Relaxed point defects in AgZnAlMgTe4 (I-4)

Each is one defect in a periodic cell, named by the atoms that it adds and removes. Nearby atoms may have rearranged, and its site needn't be the most stable one. Unless it was free, the lattice is the bulk crystal's, which may come from another functional.

One Te vacancy (Ag8Al8Mg8Te31Zn8), relaxed in r2SCAN+rVV10:
63
Lattice="-12.6078 0 0 0 -12.6078 0 18.9116 18.9116 12.2614" pbc="T T T"
Ag -6.315 -6.262 0.002
Ag -0.052 -6.327 0.09
Zn -3.093 -3.082 0.051
Ag -6.276 -0.081 0.079
Ag 0.66 0.838 1.047
Te -1.499 -8.161 1.55
Te -7.895 -8.016 1.541
Te -4.727 -4.558 1.543
Te 1.547 -4.589 1.536
Te -1.416 -1.572 1.467
Te -4.721 1.687 1.521
Te -7.957 -1.663 1.581
Mg 2.823 0.164 2.849
Al 0.127 2.701 2.81
Mg -3.119 -6.374 3.019
Al -6.321 3.083 3.048
Mg 3.058 -6.343 3.095
Al -6.354 -3.141 3.079
Al -0.03 -3.132 3.06
Mg -3.147 -0.06 3.07
Te 4.731 1.538 4.495
Te 1.384 4.501 4.454
Te -1.438 -4.756 4.587
Te 4.826 -4.753 4.593
Te -4.896 -1.594 4.628
Te 1.446 -1.572 4.59
Te -1.478 1.558 4.611
Te -4.891 4.691 4.563
Zn 0.005 6.16 6.048
Ag -3.14 -3.17 6.103
Ag 3.141 -3.155 6.125
Zn -0.034 -0.016 6.127
Zn 6.215 0.017 6.109
Ag 9.42 3.143 6.115
Ag 3.153 3.165 6.123
Zn 6.292 6.276 6.126
Te 1.628 7.644 7.608
Te 7.887 7.744 7.643
Te 1.579 1.438 7.658
Te 7.805 1.5 7.678
Te 4.739 4.815 7.682
Te 10.977 4.829 7.68
Te 4.688 11.151 7.685
Te 10.993 11.15 7.676
Mg 12.679 9.425 9.111
Mg 12.602 3.134 9.21
Al 3.225 6.299 9.248
Al 9.405 6.29 9.222
Mg 6.237 9.377 9.21
Al 3.137 12.624 9.221
Al 9.408 12.638 9.161
Mg 6.347 3.257 9.369
Te 14.328 4.728 10.737
Te 10.998 7.802 10.695
Te 14.3 11.03 10.741
Te 7.942 11.058 10.708
Te 10.83 14.197 10.743
Te 4.601 14.17 10.779
Te 4.723 7.746 10.894
Te 7.909 5.024 10.997
Zn 9.773 9.7 11.893
Zn 15.8 9.433 12.219
Zn 9.396 15.832 12.259
